Relaxed crystal structures

SrCr2O4 (Pnma), relaxed in r2SCAN+U:
{"group": "Pnma", "cell": {"a": 9.347, "b": 3.039, "c": 10.815}, "sites": [["Sr", "4c", 0.758, 0.25, 0.6592], ["Cr", "4c", 0.4384, 0.25, 0.6099], ["Cr", "4c", 0.4195, 0.25, 0.1009], ["O", "4c", 0.2023, 0.25, 0.15], ["O", "4c", 0.1115, 0.25, 0.481], ["O", "4c", 0.5249, 0.25, 0.7856], ["O", "4c", 0.4264, 0.25, 0.4272]]}

CaCr2O4 (C2/m), relaxed in r2SCAN+U:
{"group": "C2/m", "cell": {"a": 11.547, "b": 5.821, "c": 5.071, "beta": 106.44}, "sites": [["Ca", "4i", 0.2565, 0, 0.2022], ["Cr", "2a", 0, 0, 0], ["Cr", "2b", 0, 0.5, 0], ["Cr", "4h", 0, 0.2451, 0.5], ["O", "4i", 0.0953, 0, 0.388], ["O", "4i", 0.593, 0, 0.3944], ["O", "8j", 0.1003, 0.2488, 0.8989]]}

CaCr2O4 (Pmma), relaxed in r2SCAN+U:
{"group": "Pmma", "cell": {"a": 11.096, "b": 5.816, "c": 5.066}, "sites": [["Ca", "2e", 0.25, 0, 0.0322], ["Ca", "2f", 0.25, 0.5, 0.6368], ["Cr", "2a", 0, 0, 0], ["Cr", "2b", 0, 0.5, 0], ["Cr", "4h", 0, 0.2467, 0.5], ["O", "4i", 0.0946, 0, 0.3272], ["O", "4j", 0.0937, 0.5, 0.3348], ["O", "8l", 0.1003, 0.2494, 0.8338]]}

MnCrO3 (P-1), relaxed in r2SCAN+U:
{"group": "P-1", "cell": {"a": 4.888, "b": 5.025, "c": 5.281, "alpha": 63.41, "beta": 89.2, "gamma": 62.82}, "sites": [["Mn", "2i", 0.1437, 0.214, 0.4435], ["Cr", "2i", 0.3473, 0.8063, 0.037], ["O", "2i", 0.0512, 0.0017, 0.2532], ["O", "2i", 0.2695, 0.282, 0.7515], ["O", "2i", 0.4193, 0.3362, 0.2302]]}

CaCr2O4 (Pmma), relaxed in HSE06:
{"group": "Pmma", "cell": {"a": 11.088, "b": 5.806, "c": 5.055}, "sites": [["Ca", "2e", 0.25, 0, 0.0335], ["Ca", "2f", 0.25, 0.5, 0.6363], ["Cr", "2a", 0, 0, 0], ["Cr", "2b", 0, 0.5, 0], ["Cr", "4h", 0, 0.2468, 0.5], ["O", "4i", 0.0937, 0, 0.3269], ["O", "4j", 0.0929, 0.5, 0.3353], ["O", "8l", 0.0996, 0.2495, 0.834]]}

CaCr2O4 (Pmma), relaxed in r2SCAN:
{"group": "Pmma", "cell": {"a": 11.099, "b": 5.792, "c": 5.052}, "sites": [["Ca", "2e", 0.25, 0, 0.0315], ["Ca", "2f", 0.25, 0.5, 0.6359], ["Cr", "2a", 0, 0, 0], ["Cr", "2b", 0, 0.5, 0], ["Cr", "4h", 0, 0.2464, 0.5], ["O", "4i", 0.0949, 0, 0.3272], ["O", "4j", 0.0937, 0.5, 0.3343], ["O", "8l", 0.1005, 0.2494, 0.8335]]}
